Relaxed structures: MgHf2In3

In MgHf2In3, a fraction x of the Mg atoms was replaced by Zn. Every composition used one cell of 12 atoms with 2 of these sites, and the atoms and the lattice relaxed.

MgHf2In3 (P2/m), relaxed in r2SCAN (our DFT code):
{"group": "P2/m", "cell": {"a": 4.194, "b": 4.467, "c": 7.14, "beta": 107.04}, "sites": [["Hf", "2n", 0.1629, 0.5, 0.3263], ["In", "1e", 0.5, 0.5, 0], ["In", "2m", 0.3302, 0, 0.6604], ["Mg", "1a", 0, 0, 0]]}

MgHf2In3 (P2/m), relaxed in PBEsol (our DFT code):
{"group": "P2/m", "cell": {"a": 4.158, "b": 4.437, "c": 7.094, "beta": 107.02}, "sites": [["Hf", "2n", 0.1634, 0.5, 0.3273], ["In", "1e", 0.5, 0.5, 0], ["In", "2m", 0.3303, 0, 0.6605], ["Mg", "1a", 0, 0, 0]]}

MgHf2In3 (P2/m), relaxed in optPBE-vdW (VASP):
{"group": "P2/m", "cell": {"a": 4.218, "b": 4.511, "c": 7.208, "beta": 106.99}, "sites": [["Hf", "2n", 0.1638, 0.5, 0.3281], ["In", "1e", 0.5, 0.5, 0], ["In", "2m", 0.3309, 0, 0.6617], ["Mg", "1a", 0, 0, 0]]}

MgHf2In3 (P2/m), relaxed in HSE06 (our DFT code):
{"group": "P2/m", "cell": {"a": 4.204, "b": 4.476, "c": 7.148, "beta": 107.07}, "sites": [["Hf", "2n", 0.1629, 0.5, 0.3261], ["In", "1e", 0.5, 0.5, 0], ["In", "2m", 0.3299, 0, 0.66], ["Mg", "1a", 0, 0, 0]]}

MgZnHf4In6 (C2/m), relaxed in PBEsol (our DFT code):
{"group": "C2/m", "cell": {"a": 8.367, "b": 8.757, "c": 6.992, "beta": 107.32}, "sites": [["Hf", "8j", 0.0803, 0.2452, 0.3217], ["In", "4e", 0.25, 0.25, 0], ["In", "4i", 0.162, 0.5, 0.6609], ["In", "4i", 0.1687, 0, 0.6611], ["Mg", "2b", 0, 0.5, 0], ["Zn", "2a", 0, 0, 0]]}

MgZnHf4In6 (C2/m), relaxed in optPBE-vdW (VASP):
{"group": "C2/m", "cell": {"a": 8.489, "b": 8.932, "c": 7.111, "beta": 107.3}, "sites": [["Hf", "8j", 0.0805, 0.2455, 0.3227], ["In", "4e", 0.25, 0.25, 0], ["In", "4i", 0.1617, 0.5, 0.6617], ["In", "4i", 0.1691, 0, 0.6607], ["Mg", "2b", 0, 0.5, 0], ["Zn", "2a", 0, 0, 0]]}

MgZnHf4In6 (C2/m), relaxed in HSE06 (our DFT code):
{"group": "C2/m", "cell": {"a": 8.445, "b": 8.868, "c": 7.053, "beta": 107.35}, "sites": [["Hf", "8j", 0.0802, 0.2464, 0.3215], ["In", "4e", 0.25, 0.25, 0], ["In", "4i", 0.1624, 0.5, 0.6603], ["In", "4i", 0.1679, 0, 0.6604], ["Mg", "2b", 0, 0.5, 0], ["Zn", "2a", 0, 0, 0]]}

ZnHf2In3 (P2/m), relaxed in r2SCAN (our DFT code):
{"group": "P2/m", "cell": {"a": 4.243, "b": 4.354, "c": 6.947, "beta": 107.76}, "sites": [["Hf", "2n", 0.1577, 0.5, 0.3155], ["In", "1e", 0.5, 0.5, 0], ["In", "2m", 0.3305, 0, 0.661], ["Zn", "1a", 0, 0, 0]]}

ZnHf2In3 (P2/m), relaxed in PBEsol (our DFT code):
{"group": "P2/m", "cell": {"a": 4.212, "b": 4.314, "c": 6.903, "beta": 107.75}, "sites": [["Hf", "2n", 0.158, 0.5, 0.316], ["In", "1e", 0.5, 0.5, 0], ["In", "2m", 0.3307, 0, 0.6614], ["Zn", "1a", 0, 0, 0]]}

ZnHf2In3 (started in P2/m), relaxed in optPBE-vdW (VASP):
{"group": "Cmmm", "cell": {"a": 4.277, "b": 13.395, "c": 4.407}, "sites": [["Hf", "4j", 0, 0.1585, 0.5], ["In", "2c", 0, 0.5, 0.5], ["In", "4i", 0, 0.3303, 0], ["Zn", "2a", 0, 0, 0]]}

ZnHf2In3 (P2/m), relaxed in HSE06 (our DFT code):
{"group": "P2/m", "cell": {"a": 4.244, "b": 4.384, "c": 6.968, "beta": 107.71}, "sites": [["Hf", "2n", 0.1582, 0.5, 0.317], ["In", "1e", 0.5, 0.5, 0], ["In", "2m", 0.3305, 0, 0.6608], ["Zn", "1a", 0, 0, 0]]}
